Relaxed surfaces of GaAlAg2O4 (P2/m)

Miller indices refer to the conventional cell with roughly a = 5.1 Å, b = 2.9 Å, c = 6.4 Å, beta = 105.4°. A slab's termination, or an adsorbate's site, needn't be the most stable one. Unless it was free, the lattice is the bulk crystal's, which may come from another functional.

A (100) slab (6 Ag, 3 Al, 3 Ga and 12 O atoms), relaxed in r2SCAN with the first 8 atoms held:
24
Lattice="2.9302 0 0 0 6.3955 0 0 0 27.782" pbc="T T F"
O 1.465 0.164 12.105
Ga 0 1.347 12.711
Ag 1.465 4.544 12.711
O 1.465 2.53 13.317
O 0 0.867 14.651
Al 1.465 2.02 15.164
Ag 0 5.218 15.164
O 0 3.173 15.677
O 1.465 5.173 7.243
Ag 1.465 3.13 7.75
Ga 0 6.159 7.904
O 1.465 1.093 8.338
O 0 5.888 9.814
Al 1.465 0.665 10.255
Ag 0 3.834 10.254
O 0 1.805 10.748
O 1.465 1.526 17.028
Ga 0 2.69 17.619
Ag 1.465 5.924 17.627
O 1.465 3.895 18.141
O 0 2.301 19.65
Al 1.465 3.607 19.957
Ag 0 0.232 20.146
O 0 4.557 20.53

A (11-1) slab (10 Ag, 5 Al, 5 Ga and 20 O atoms), relaxed in r2SCAN:
40
Lattice="5.8705 0 0 -2.9298 6.3957 0 0 0 25.3551" pbc="T T F"
O -1.406 5.194 7.255
O 1.409 5.151 7.323
Ag 1.467 3.099 7.746
Ag 4.409 3.128 7.695
Ga 2.941 6.124 7.859
Al -0.004 6.155 7.933
O 4.362 1.059 8.212
O 1.512 1.063 8.309
O -0.038 5.861 9.751
O 2.987 5.87 9.769
Al 1.467 0.655 10.24
Ga 4.413 0.668 10.223
Ag 0.007 3.821 10.229
Ag 2.943 3.826 10.224
O 2.901 1.805 10.736
O 0.048 1.813 10.789
O 1.433 0.179 12.119
O 4.454 0.186 12.159
Al 0.01 1.345 12.678
Ga 2.945 1.345 12.678
Ag -1.455 4.543 12.678
Ag 1.48 4.543 12.678
O 1.436 2.504 13.196
O 4.457 2.511 13.236
O -0.028 0.877 14.566
O 2.99 0.885 14.619
Ga 1.477 2.022 15.133
Al 4.423 2.036 15.115
Ag 0.017 5.259 15.131
Ag 2.954 5.264 15.126
O -0.026 3.215 15.586
O 2.998 3.225 15.604
O 4.378 1.627 17.046
O 1.529 1.631 17.143
Al 2.964 2.931 17.422
Ga 0.019 2.962 17.496
Ag 1.494 5.987 17.609
Ag -1.449 5.958 17.66
O 1.552 3.935 18.032
O -1.503 3.892 18.1
